Relaxed structures: amorphous SiO2/HfO2 with an oxide layer of 75% Ce and 25% La

Each slab has the added oxide between SiO2 below and HfO2 above. Learned potentials melted, quenched and relaxed it. DFT then relaxed only its middle, for up to 12 steps.

A slab (Ce6Hf24La2O111Si24), relaxed in r2SCAN:
167
Lattice="10.5 0 0 0 10.5 0 0 0 30" pbc="T T F"
O 3.287 2.171 5.446
O 3.533 9.895 5.39
O 1.272 0.677 5.479
O 3.229 7.18 5.739
O 9.991 2.781 5.833
Si 2.821 0.724 5.993
O 2.45 4.68 5.956
O 5.011 3.895 6.133
O 9.232 0.253 6.182
Si 0.002 1.269 6.24
O 7.404 2.807 6.289
Si 3.462 3.5 6.353
Si 3.416 8.642 6.42
Si 2.376 6.126 6.651
Si 8.826 3.444 6.761
O 0.836 6.633 6.813
O 8.62 5.064 6.859
Si 6.089 3.212 7.137
O 1.993 8.897 7.216
O 7.237 9.408 7.307
O 4.726 8.61 7.354
Si 8.752 9.887 7.481
O 3.221 0.674 7.599
O 6.768 6.92 7.553
Si 0.744 7.982 7.743
O 9.786 8.64 7.654
O 0.48 1.343 7.799
O 5.498 1.942 7.959
O 3.233 3.182 7.952
Si 7.53 5.58 7.975
Si 6.188 8.374 7.971
O 6.457 4.384 8.188
O 3.021 6.167 8.166
O 9.069 2.975 8.303
Si 3.953 1.817 8.501
O 8.807 0.345 8.801
Si 9.789 1.639 8.86
O 1.119 7.607 9.286
O 8.271 5.75 9.425
Si 2.499 6.732 9.64
O 6.2 8.417 9.602
O 3.861 1.708 10.079
O 3.868 7.506 10.054
O 10.394 1.823 10.33
Si 5.37 7.442 10.619
O 6.126 6.008 10.793
Si 7.602 5.268 10.858
O 7.46 3.667 11.038
O 2.081 6.022 11.012
O 9.857 9.858 11.176
Si 10.034 0.895 11.621
O 5.968 1.559 11.626
Si 4.349 1.832 11.64
Ce 9.491 7.87 11.671
O 8.626 5.852 11.97
Si 7.277 2.415 12.074
O 2.008 9.028 12.053
O 8.642 1.524 12.177
O 5.122 7.932 12.157
O 7.609 8.721 12.276
O 3.518 0.647 12.381
O 3.971 3.181 12.426
O 0.817 0.886 12.636
Si 2.15 10.434 12.847
Ce 2.542 7.139 12.931
Si 6.353 8.292 13.204
O 0.294 7.326 13.281
O 7.037 3.012 13.542
O 2.18 5.287 13.704
O 6.876 7.087 14.145
O 5.611 9.235 14.328
Ce 10.386 5.116 14.436
O 2.322 10.091 14.438
Ce 3.217 3.441 14.499
O 1.132 3.199 14.722
O 4.981 1.675 14.762
Si 6.34 2.607 14.952
O 5.757 3.992 15.537
O 2.289 7.31 15.509
O 9.675 6.71 15.648
O 8.446 9.245 15.577
La 0.362 8.853 15.76
O 7.364 1.824 15.872
O 9.331 4.193 15.93
Hf 6.774 8.104 15.884
Ce 4.159 10.386 15.88
O 3.572 4.986 16.158
O 10.155 0.467 16.397
O 5.259 6.964 16.471
O 3.039 2.142 16.559
Si 2.482 6.116 16.578
Hf 8.182 0.307 16.825
O 1.095 5.223 16.764
O 6.022 9.863 16.845
La 0.317 2.561 17.007
Hf 5.534 5.169 17.157
O 2.42 9.646 17.288
Hf 9.112 5.746 17.378
O 7.785 7.32 17.515
O 7.391 4.606 17.77
Si 3.414 2.597 18.076
O 2.805 6.461 18.175
O 8.705 1.71 18.32
O 4.639 3.654 18.372
O 10.498 6.87 18.474
O 8.417 9.723 18.565
O 3.803 1.087 18.696
O 2.141 3.387 18.683
O 9.882 4.267 18.772
Hf 1.248 5.225 19.015
O 0.708 1.18 19.133
O 5.753 6.69 19.08
Hf 2.076 10.297 19.105
Hf 8.022 3.309 19.425
Hf 7.413 8.117 19.408
O 6.245 2.009 19.922
O 0.567 9.29 19.919
Hf 9.49 0.417 19.961
Ce 4.172 7.444 20.027
O 5.819 9.202 20.078
O 8.494 6.66 20.225
Hf 5.002 0.593 20.438
O 6.771 4.495 20.399
Hf 4.985 3.835 20.507
Hf 10.266 7.535 20.461
O 3.309 9.561 20.604
O 1.115 6.108 20.718
O 3.757 5.485 20.784
O 8.81 2.107 20.872
O 8.685 9.166 20.914
O 3.779 2.196 20.957
O 4.765 0.468 22.534
O 10.016 0.458 22.549
O 4.766 3.965 22.535
O 4.766 7.467 22.531
O 10.018 3.96 22.551
O 10.018 7.462 22.552
O 2.238 0.462 22.73
O 7.49 0.471 22.741
O 2.24 3.965 22.733
O 7.492 3.968 22.74
O 2.237 7.465 22.728
O 7.494 7.47 22.74
Hf 3.357 2.215 23.016
Hf 8.608 2.218 23.035
Hf 3.356 5.717 23.015
Hf 8.609 5.718 23.036
Hf 3.356 9.215 23.013
Hf 8.608 9.22 23.034
Hf 0.776 0.461 24.128
Hf 6.017 0.47 24.123
Hf 0.777 3.962 24.13
Hf 6.018 3.969 24.123
Hf 0.776 7.463 24.13
Hf 6.018 7.47 24.12
O 1.927 2.211 24.548
O 4.727 2.221 24.491
O 9.985 2.212 24.504
O 1.924 5.716 24.548
O 4.725 5.722 24.49
O 9.981 5.71 24.509
O 1.925 9.21 24.548
O 4.725 9.219 24.487
O 9.981 9.218 24.507
O 7.168 2.221 24.558
O 7.165 5.72 24.553
O 7.165 9.221 24.554

A slab (Ce6Hf24La2O111Si24), relaxed in r2SCAN:
167
Lattice="10.5 0 0 0 10.5 0 0 0 29" pbc="T T F"
O 6.418 1.572 5.093
O 6.151 4.342 5.119
O 4.098 6.416 5.094
O 1.29 6.825 5.138
O 9.166 7.465 5.238
O 8.534 3.008 5.266
O 7.341 9.453 5.399
O 0.769 2.7 5.665
Si 6.956 3.012 5.662
O 10.021 4.987 5.727
Si 5.498 5.743 5.726
O 6.619 6.899 5.67
O 4.811 10.078 5.658
Si 2.75 7.057 5.833
Si 6.309 0.128 5.852
Si 10.364 6.546 5.868
Si 7.791 7.989 5.952
O 2.642 0.963 6.123
Si 9.867 3.431 6.073
O 2.774 8.665 6.064
Si 3.431 10.082 6.486
Si 2.055 2.389 6.621
O 3.116 3.634 6.641
O 5.06 5.32 7.232
O 2.64 6.227 7.226
O 6.863 2.955 7.295
O 6.517 0.387 7.437
O 10.346 6.828 7.479
O 9.66 3.035 7.648
Si 3.524 4.917 7.585
O 8.091 8.083 7.56
O 3.594 10.123 8.093
O 1.585 2.335 8.179
Si 6.589 1.735 8.322
Si 9.029 7.041 8.399
O 8.13 5.674 8.573
O 4.993 1.847 8.836
Si 0.124 2.455 8.802
O 3.24 4.525 9.107
Si 4.083 0.556 9.335
O 10.457 0.914 9.33
O 7.696 1.771 9.507
O 9.732 7.643 9.716
O 5.576 4.952 9.934
Si 7.161 5.344 9.983
O 2.155 7.476 9.982
O 2.659 0.684 10.106
O 0.181 3.374 10.13
Si 1.089 0.408 10.401
O 5.118 10.419 10.385
Si 4.068 4.638 10.485
Si 0.669 7.812 10.518
O 7.705 4.022 10.747
O 4.831 7.785 10.677
O 0.671 9.421 10.769
Si 7.833 2.429 11.023
O 7.217 6.673 10.954
Si 3.315 7.405 11.18
O 3.759 3.338 11.423
O 3.478 5.805 11.433
Si 5.986 0.018 11.735
O 0.903 1.291 11.746
Si 0.241 2.783 11.665
Si 6.082 7.644 11.711
O 6.932 9.129 11.678
O 6.82 1.435 11.837
O 0.295 7.092 11.9
O 9.171 2.437 11.957
O 2.892 8.298 12.413
O 1.256 3.71 12.52
Ce 9.166 8.163 12.746
Si 2.87 3.388 12.827
O 5.109 10.364 13.055
O 5.695 7.288 13.221
O 2.921 1.967 13.599
O 8.534 6.43 13.644
O 0.065 9.555 13.586
La 2.491 10.099 13.75
O 3.598 4.395 13.879
O 8.056 9.159 14.569
O 9.547 1.316 14.994
Ce 5.926 9.663 15.058
Ce 4.387 6.074 15.211
Hf 9.812 9.925 15.406
O 4.161 0.154 15.452
O 10.13 7.773 15.548
O 8.739 4.269 15.575
O 3.006 7.59 15.582
La 3.93 2.587 15.69
Ce 8.389 6.365 15.69
O 6.786 1.099 16.035
O 5.68 4.417 16.024
O 6.085 7.571 16.048
O 1.288 10.188 16.024
Hf 8.472 2.442 16.093
O 2.595 4.723 16.378
Ce 1.285 7.85 16.957
O 2.263 2.228 17.575
O 9.984 2.352 17.608
O 10.035 6.021 17.566
O 9.962 9.754 17.616
Ce 1.081 4.329 17.714
O 7.401 9.465 17.744
O 7.421 6.074 17.778
O 4.966 2.495 17.882
O 7.447 2.657 17.883
O 4.859 6.055 17.895
O 4.963 9.617 17.867
Hf 1.054 0.608 18.094
Hf 6.347 0.768 18.108
Hf 6.192 4.36 18.104
Hf 6.138 7.815 18.128
O 2.054 9.292 18.42
O 2.038 6.497 18.461
Hf 8.924 6.092 19.328
Hf 8.854 9.454 19.321
Hf 3.568 2.484 19.35
Hf 8.887 2.607 19.399
O 2.49 4.167 19.447
Hf 3.607 5.9 19.435
Hf 3.706 9.689 19.428
O 7.766 0.789 19.529
O 7.717 4.362 19.577
O 7.587 7.767 19.589
O 2.466 0.838 19.655
O 10.237 4.272 19.746
O 5.021 0.807 19.826
O 10.293 0.789 19.775
O 4.993 4.274 19.808
O 4.688 7.808 19.783
O 10.124 7.813 19.817
O 3.823 2.545 21.486
O 9.073 2.545 21.489
O 3.823 6.047 21.487
O 9.073 6.046 21.489
O 3.824 9.545 21.486
O 9.073 9.543 21.488
O 1.1 2.542 21.689
O 6.352 2.544 21.684
O 1.101 6.042 21.687
O 6.352 6.043 21.683
O 1.101 9.543 21.686
O 6.351 9.545 21.683
Hf 5.24 0.795 21.971
Hf 10.49 0.79 21.974
Hf 5.24 4.295 21.97
Hf 10.489 4.292 21.975
Hf 5.239 7.794 21.969
Hf 10.489 7.792 21.974
Hf 2.576 2.542 23.074
Hf 7.825 2.543 23.074
Hf 2.576 6.041 23.074
Hf 7.826 6.043 23.074
Hf 2.578 9.541 23.073
Hf 7.825 9.543 23.073
O 3.873 0.794 23.443
O 9.122 0.793 23.446
O 3.872 4.294 23.442
O 9.121 4.295 23.448
O 3.873 7.794 23.445
O 9.122 7.794 23.448
O 1.431 0.791 23.499
O 6.68 0.795 23.496
O 1.431 4.292 23.502
O 6.68 4.295 23.497
O 1.433 7.792 23.498
O 6.681 7.795 23.495

A slab (Ce6Hf24La2O111Si24), relaxed in r2SCAN:
167
Lattice="10.5 0 0 0 10.5 0 0 0 30" pbc="T T F"
O 2.559 4.74 5.435
O 4.433 6.752 5.448
O 5.259 4.156 5.504
O 10.474 4.151 5.771
Si 4.066 5.213 5.882
O 2.59 8.597 5.881
O 5.133 9.379 5.944
O 5.955 1.586 5.989
O 7.864 3.404 6.182
O 10.284 9.016 6.159
Si 4.122 8.143 6.287
Si 6.244 3.152 6.369
Si 1.242 4.993 6.386
O 0.971 6.608 6.418
O 7.634 10.082 6.445
Si 6.064 0.06 6.603
Si 1.165 8.214 6.589
Si 9.262 3.897 6.846
Si 8.955 9.348 7.085
O 3.843 5.244 7.481
O 9.126 5.378 7.488
O 8.441 7.936 7.659
O 5.896 3.523 7.914
O 1.379 4.453 7.938
O 4.256 7.725 7.886
O 5.434 0.229 8.102
O 9.848 2.943 8.061
O 1.408 8.662 8.122
O 6.817 6.023 8.262
Si 8.358 6.497 8.338
O 9.446 10.3 8.299
Si 3.867 6.323 8.675
Si 0.545 3.571 9.035
Si 6.134 4.733 8.976
Si 5.642 0.818 9.592
O 1.748 2.61 9.583
O 2.565 6.688 9.593
Si 1.707 8.178 9.643
O 7.287 1.036 9.685
O 4.883 5.511 9.681
Si 8.664 0.095 9.76
O 4.567 2.068 9.798
O 8.782 6.323 9.889
O 7.281 4.212 10.05
O 10.128 4.163 10.249
O 2.733 9.261 10.275
O 8.184 9.181 10.412
Si 3.155 2.659 10.46
O 0.427 7.909 10.541
Si 8.687 4.818 10.674
O 5.225 10.18 10.655
O 9.787 0.715 10.784
O 3.286 4.159 11.006
O 4.585 7.622 11.154
Si 4.095 9.149 11.157
O 2.911 1.709 11.742
Ce 9.072 7.792 11.746
Hf 3.596 5.977 11.786
O 8.611 5.234 12.194
Si 9.949 0.524 12.419
O 3.738 9.524 12.691
O 10.082 9.443 12.848
O 2.314 6.873 12.961
O 0.783 1.172 13.072
O 8.623 1.185 13.057
Si 2.081 2.141 13.057
O 4.94 5.705 13.185
O 1.68 3.658 13.326
O 7.275 7.17 13.404
O 10.031 6.864 13.568
Si 5.852 6.713 14.048
Si 4.266 9.404 14.197
O 3.111 1.839 14.321
Ce 1.144 8.028 14.317
O 5.223 0.195 14.511
Hf 8.527 5.778 14.45
O 5.037 8.026 14.547
O 8.565 3.85 14.769
Ce 7.808 1.869 14.888
O 5.588 2.719 15.013
Si 4.489 1.54 15.129
O 2.89 9.482 15.062
O 6.44 5.816 15.309
La 2.08 4.141 15.52
O 8.418 0.078 15.936
O 1.46 6.609 15.877
O 9.183 6.607 16.156
O 0.405 9.758 16.328
O 3.995 1.123 16.608
O 1.358 2.016 16.583
O 4.016 4.125 16.737
Hf 5.993 4.204 16.669
Hf 2.253 0.009 16.815
O 7.305 2.632 16.93
Si 9.479 10.143 17.051
O 0.34 4.351 17.226
Hf 0.199 6.248 17.483
O 7.347 5.316 17.793
O 2.934 8.904 17.773
O 9.065 8.904 18.005
O 9.553 0.858 18.216
Ce 7.435 7.26 18.238
Hf 0.414 2.504 18.286
O 1.903 0.774 18.725
O 5.706 3.747 18.692
O 5.244 6.598 18.746
La 3.808 2.404 18.824
O 1.951 6.243 18.807
O 5.694 0.92 18.951
O 9.365 6.448 19.011
Hf 3.521 7.515 19.048
Ce 7.44 2.304 19.14
O 9.385 3.431 19.338
O 1.679 3.387 19.485
O 7.05 8.906 19.836
O 0.666 8.867 20.198
O 3.857 9.042 20.3
Ce 9.292 9.759 20.323
Hf 5.585 5.056 20.351
Hf 2.154 5.023 20.503
Hf 8.951 5.066 20.477
Hf 5.614 10.189 20.474
Hf 2.088 10.286 20.497
O 3.943 3.942 20.583
O 7.223 3.8 20.699
O 7.313 6.3 20.839
O 0.326 0.848 20.933
O 7.407 0.82 20.927
O 3.797 0.981 20.938
O 3.73 6.394 20.894
O 0.315 5.751 21.029
O 2.077 5.024 22.587
O 5.579 5.024 22.587
O 9.08 5.024 22.586
O 2.079 10.273 22.588
O 5.577 10.274 22.588
O 9.08 10.273 22.589
O 2.079 2.299 22.78
O 5.579 2.299 22.783
O 9.076 2.299 22.78
O 9.078 7.55 22.78
O 2.078 7.551 22.779
O 5.578 7.55 22.782
Hf 0.327 1.184 23.07
Hf 3.828 1.184 23.071
Hf 7.327 1.185 23.072
Hf 0.327 6.434 23.069
Hf 3.827 6.435 23.069
Hf 7.327 6.435 23.07
Hf 2.079 3.77 24.17
Hf 5.579 3.771 24.17
Hf 9.078 3.771 24.17
Hf 2.078 9.02 24.171
Hf 5.579 9.021 24.172
Hf 9.079 9.02 24.172
O 0.327 5.065 24.543
O 3.827 5.064 24.543
O 7.33 5.064 24.543
O 0.329 10.315 24.546
O 3.828 10.314 24.547
O 7.328 10.313 24.546
O 0.327 2.623 24.593
O 3.828 2.623 24.596
O 7.327 2.622 24.599
O 0.328 7.872 24.595
O 3.827 7.872 24.595
O 7.328 7.872 24.597

A slab (Ce6Hf24La2O111Si24), relaxed in r2SCAN:
167
Lattice="10.5 0 0 0 10.5 0 0 0 29" pbc="T T F"
O 8.712 0.802 5.025
O 0.924 1.578 5.14
O 3.571 0.845 5.192
O 3.072 6.178 5.181
O 9.361 3.34 5.267
O 2.744 3.464 5.281
O 6.132 10.405 5.423
O 8.337 8.736 5.466
Si 9.87 1.815 5.605
O 0.664 5.128 5.588
Si 2.43 1.911 5.709
O 8.807 6.131 5.676
O 4.128 8.732 5.651
Si 2.249 4.91 5.829
Si 7.721 10.218 5.769
Si 9.651 4.77 6.011
Si 4.583 10.281 5.95
Si 3.612 7.319 6.237
Si 8.448 7.494 6.507
O 4.711 6.505 7.115
O 9.931 1.533 7.208
O 7.008 7.413 7.201
O 2.352 7.602 7.247
O 2.51 1.845 7.336
O 7.852 10.403 7.381
O 2.392 4.998 7.454
O 4.439 0.126 7.553
O 9.295 4.494 7.583
O 9.434 7.773 7.785
O 7.606 2.42 7.877
O 6.715 4.896 7.965
Si 6.062 6.389 7.976
Si 8.604 1.15 8.062
Si 7.96 3.932 8.336
Si 2.115 6.365 8.286
Si 3.667 1.329 8.355
O 4.771 2.489 8.731
O 0.684 6.492 9.015
Si 10.012 7.561 9.235
O 2.982 0.621 9.629
O 9.066 0.878 9.578
O 3.086 6.333 9.593
O 6.348 6.681 9.577
O 10.399 9.024 9.773
O 8.197 4.484 9.868
O 8.901 6.994 10.231
Si 5.021 3.03 10.282
O 4.716 4.618 10.443
Si 7.634 6.022 10.365
Si 9.903 10.348 10.536
O 6.468 2.555 10.714
Si 2.308 10.463 10.94
O 0.776 0.542 11.018
Si 3.597 5.672 10.985
O 2.547 8.892 11.087
O 3.875 2.461 11.275
O 8.879 10.088 11.745
O 2.349 4.974 11.891
O 7.434 5.71 11.899
O 4.276 6.762 11.975
La 8.02 3.297 12.106
O 2.969 0.414 12.397
Si 3.575 1.896 12.731
O 10.49 3.8 12.967
Si 1.574 4.2 13.111
Ce 3.23 8.333 13.101
Si 8.496 9.708 13.277
O 2.384 2.794 13.427
O 6.261 4.019 13.387
O 1.177 7.948 13.358
O 7.001 10.307 13.531
O 8.522 8.116 13.567
O 4.729 1.806 13.8
La 6.663 6.305 13.96
O 9.543 10.458 14.248
O 4.684 9.409 14.427
O 8.259 2.79 14.63
O 1.489 4.95 14.593
O 9.011 5.675 14.695
O 4.349 6.514 14.698
Ce 10.334 7.403 14.815
Si 6.053 10.15 14.865
Hf 6.081 2.926 14.993
Hf 9.838 3.855 15.041
O 1.857 0.111 15.667
O 4.185 3.572 15.674
O 6.033 1 15.751
O 0.476 2.332 15.848
O 6.922 8.992 15.777
O 2 7.391 15.928
O 6.588 4.706 15.992
Hf 10.141 0.459 16.059
Ce 2.746 2.018 16.08
Ce 3.318 5.6 16.11
O 10.411 8.946 16.377
O 9.572 4.418 17.066
Ce 2.003 9.072 17.233
O 8.624 0.794 17.308
Si 6.529 8.654 17.295
O 8.648 6.874 17.44
O 2.274 3.805 17.535
O 6.04 7.079 17.454
Hf 7.566 5.228 17.571
O 5.222 9.52 17.69
O 0.586 0.3 18.04
O 3.321 0.847 17.972
O 3.414 7.128 18.27
O 4.946 3.888 18.449
O 0.579 7.435 18.607
O 7.543 8.921 18.599
O 7.894 3.51 18.686
Ce 10.306 3.772 18.973
Hf 8.336 0.371 19.143
Hf 4.736 0.255 19.198
Hf 9.223 7.477 19.186
Hf 5.217 7.067 19.332
O 6.536 1.238 19.364
Hf 3.073 3.711 19.391
O 6.633 5.614 19.514
O 2.103 9.215 19.65
O 1.524 5.091 19.698
O 1.599 2.331 19.751
Hf 6.263 3.428 19.766
Hf 2.109 7.013 19.772
Hf 1.034 0.408 19.906
O 9.443 5.64 20.024
O 9.612 1.726 20.054
O 9.642 9.373 20.075
O 4.363 2.167 20.184
O 4.004 5.648 20.17
O 4.725 8.919 20.159
O 2.825 0.308 21.74
O 8.078 0.303 21.738
O 2.826 3.796 21.731
O 8.081 3.814 21.73
O 2.832 7.285 21.737
O 8.084 7.314 21.729
O 0.104 0.305 21.945
O 5.35 0.306 21.934
O 0.103 3.807 21.932
O 5.355 3.805 21.918
O 0.111 7.308 21.929
O 5.357 7.301 21.92
Hf 4.234 2.057 22.221
Hf 9.491 2.057 22.223
Hf 4.235 5.551 22.215
Hf 9.491 5.56 22.216
Hf 4.242 9.051 22.218
Hf 9.491 9.055 22.228
Hf 1.576 0.303 23.328
Hf 6.822 0.307 23.319
Hf 1.575 3.803 23.32
Hf 6.819 3.809 23.311
Hf 1.574 7.299 23.322
Hf 6.825 7.305 23.311
O 2.865 2.056 23.697
O 5.672 2.062 23.744
O 8.111 2.063 23.685
O 2.864 5.543 23.691
O 0.421 5.557 23.749
O 5.67 5.556 23.74
O 8.111 5.564 23.682
O 2.866 9.047 23.685
O 5.675 9.053 23.742
O 8.114 9.056 23.694
O 0.424 2.058 23.753
O 0.426 9.049 23.758

A slab (Ce6Hf24La2O111Si24), relaxed in r2SCAN:
167
Lattice="10.5 0 0 0 10.5 0 0 0 30" pbc="T T F"
O 4.519 5.859 5.429
O 4.384 8.617 5.53
O 6.736 7.377 5.568
O 4.951 3.143 5.763
O 8.844 5.83 5.906
O 5.227 0.574 5.965
Si 5.155 7.275 5.951
O 8.979 3.137 6.105
O 2.621 10.382 6.217
O 0.638 4.596 6.362
Si 4.517 4.554 6.42
Si 4.161 9.939 6.437
Si 8.043 7.101 6.502
O 8.569 0.456 6.611
Si 9.541 4.578 6.621
O 9.036 8.365 6.564
O 1.422 2.11 6.672
Si 5.426 1.963 6.78
Si 8.461 1.982 7.127
O 3.075 4.313 7.113
Si 1.624 3.633 7.227
Si 1.598 0.597 7.253
O 6.899 2.22 7.346
Si 9.264 9.726 7.401
O 0.322 10.137 7.446
O 5.689 4.797 7.526
O 5.017 7.252 7.578
O 7.51 6.721 8
O 4.508 1.939 8.134
O 4.37 9.854 8.076
O 9.303 4.631 8.255
Si 6.006 6.187 8.299
O 9.339 2.092 8.508
O 2.257 0.732 8.731
O 1.1 3.578 8.78
Si 3.866 0.668 8.918
O 8.564 9.489 8.868
Si 10.008 3.449 9.14
O 5.93 6.226 9.907
Si 8.516 9.223 10.445
O 4.169 0.431 10.474
O 8.288 7.601 10.632
O 9.715 3.591 10.699
Si 7.013 6.662 11.05
O 7.173 9.928 11.034
O 9.895 9.58 11.173
O 7.785 5.335 11.535
O 3.536 8.317 11.78
La 1.454 10.155 11.944
Si 8.799 4.164 11.95
Ce 5.329 9.667 12.073
O 6.351 7.465 12.274
O 7.8 3.01 12.462
O 2.671 5.882 12.863
O 9.925 4.737 12.951
Si 2.948 7.466 13.042
O 0.509 1.836 13.068
O 3.33 2.878 13.148
Ce 1.526 4.029 13.051
O 3.537 0.228 13.278
O 5.764 1.516 13.309
O 1.511 8.208 13.303
La 8.482 7.842 13.676
Si 4.147 1.635 13.805
Si 7.211 2.265 13.771
O 6.878 9.641 13.891
O 10.346 9.971 13.967
Si 10.13 1.064 14.235
O 8.531 1.407 14.25
O 3.853 7.981 14.335
O 6.667 3.165 14.98
O 1.168 4.339 15.22
O 10.18 6.919 15.162
O 3.98 1.752 15.432
O 7.573 6.419 15.456
Ce 1.31 8.792 15.548
Si 6.935 9.794 15.507
O 0.416 1.329 15.659
Si 0.733 5.793 15.852
Si 4.338 8.066 15.907
O 8.268 8.944 15.891
O 2.012 6.745 15.983
O 5.634 9.007 16.046
O 4.862 6.559 16.252
O 6.856 0.653 16.396
Si 6.412 6.2 16.593
Ce 1.945 2.345 16.792
Ce 5.665 2.563 16.79
O 3.248 8.946 16.759
Hf 8.954 7.267 17.065
O 0.022 8.787 17.133
O 6.582 4.681 17.183
O 10.333 5.52 17.177
O 3.527 3.609 17.338
O 6.986 7.265 17.692
O 1.749 0.619 18.455
O 4.986 0.702 18.566
O 1.311 3.154 18.726
Ce 6.894 9.822 18.726
O 8.8 0.521 18.798
O 8.856 8.461 18.834
O 8.69 5.89 18.892
O 5.04 8.599 18.929
O 5.436 3.219 18.974
O 8.68 3.363 18.983
O 1.774 5.664 19.01
O 5.158 5.752 19.043
O 1.723 8.592 19.081
Hf 3.396 9.786 19.09
Hf 10.478 9.781 19.113
Hf 3.51 4.663 19.221
Hf 10.391 4.698 19.226
Hf 6.985 4.666 19.325
O 6.889 0.829 20.436
Hf 1.642 1.95 20.397
Hf 5.168 1.861 20.427
Hf 8.692 1.922 20.38
O 3.363 0.783 20.548
Hf 1.744 7.157 20.482
Hf 5.198 7.246 20.456
Hf 8.663 7.256 20.491
O 0.027 0.804 20.561
O 10.429 6.107 20.688
O 3.394 3.334 20.756
O 3.47 6.099 20.784
O 6.964 6.082 20.771
O 6.97 8.609 20.791
O 6.964 3.33 20.935
O 10.481 3.361 20.89
O 3.474 8.633 20.885
O 10.371 8.654 20.866
O 1.695 7.475 22.534
O 5.189 7.47 22.538
O 8.687 7.471 22.535
O 1.699 2.219 22.559
O 5.191 2.217 22.56
O 8.686 2.216 22.561
O 1.695 4.745 22.744
O 8.691 4.742 22.749
O 1.698 10.002 22.732
O 5.2 10 22.735
O 8.695 10 22.733
O 5.191 4.743 22.754
Hf 3.442 3.627 23.046
Hf 6.94 3.629 23.047
Hf 10.444 3.631 23.041
Hf 3.447 8.883 23.014
Hf 6.946 8.882 23.016
Hf 10.446 8.885 23.012
Hf 1.698 0.961 24.136
Hf 5.198 0.961 24.139
Hf 8.696 0.961 24.138
Hf 1.694 6.223 24.123
Hf 5.191 6.223 24.13
Hf 8.693 6.223 24.125
O 3.445 2.255 24.52
O 6.94 2.257 24.521
O 10.445 2.256 24.511
O 3.44 7.515 24.491
O 6.94 7.515 24.493
O 10.442 7.515 24.484
O 3.439 5.073 24.566
O 6.943 5.076 24.564
O 10.445 5.075 24.559
O 3.449 10.311 24.55
O 6.95 10.312 24.555
O 10.447 10.313 24.55
